Relaxed surfaces of SiCu2S3 (Cmc21)

Miller indices refer to the conventional cell with roughly a = 3.6 Å, b = 19.2 Å, c = 6.0 Å. A slab's termination, or an adsorbate's site, needn't be the most stable one. Unless it was free, the lattice is the bulk crystal's, which may come from another functional.

A (010) slab (8 Cu, 12 S and 4 Si atoms), relaxed in r2SCAN:
24
Lattice="3.6115 0 0 0 6.0684 0 0 0 31.1356" pbc="T T F"
S 0 3.757 7.132
Cu 0 5.854 7.744
S 1.806 0.937 8.126
Si 1.806 3.042 8.267
S 1.806 3.807 10.205
Cu 1.806 6.054 10.212
Cu 0 3.012 11.33
S 0 0.765 11.392
Si 0 6.023 13.307
S 0 3.918 13.424
S 1.806 0.754 14.432
Cu 1.806 3.044 14.513
Cu 1.806 0.01 16.623
S 1.806 3.788 16.704
S 0 0.884 17.712
Si 0 2.989 17.829
S 0 3.799 19.744
Cu 0 6.046 19.805
S 1.806 0.772 20.931
Cu 1.806 3.02 20.924
Si 1.806 0.008 22.869
S 1.806 3.971 23.009
Cu 0 2.82 23.392
S 0 0.723 24.004

A (110) slab (12 Cu, 18 S and 6 Si atoms), relaxed in r2SCAN:
36
Lattice="6.0684 0 0 0 9.7304 0 0 0 23.9868" pbc="T T F"
S 0.978 2.661 7.006
S 3.898 4.71 6.999
Si 2.779 3.199 7.846
Cu 5.915 4.397 7.848
S 0.683 8.983 8.259
Cu 0.044 1.413 8.698
S 3.817 1.484 8.851
Cu 2.801 9.195 8.887
Cu 3.137 5.239 9.118
S 0.823 5.662 9.394
S 3.922 7.444 9.641
Si 6.059 7.6 9.656
S 0.881 2.114 10.745
Si 2.988 2.186 10.795
Cu 6.035 4.207 10.943
S 3.772 4.125 11.012
Cu 3.061 8.32 11.6
S 0.733 8.302 11.712
S 3.767 0.759 12.275
Cu 0.027 0.74 12.387
S 0.738 4.935 12.975
Cu 3.001 4.854 13.043
S 3.916 6.946 13.241
Si 6.022 6.874 13.191
Si 3.025 1.46 14.331
S 0.888 1.616 14.346
S 3.857 3.398 14.593
Cu 0.103 3.821 14.869
S 0.783 7.576 15.135
Cu 5.836 9.595 15.1
Cu 3.078 7.647 15.288
S 3.718 0.078 15.727
Cu 2.881 4.663 16.138
Si 5.813 5.861 16.141
S 0.864 4.351 16.987
S 4.012 6.399 16.981
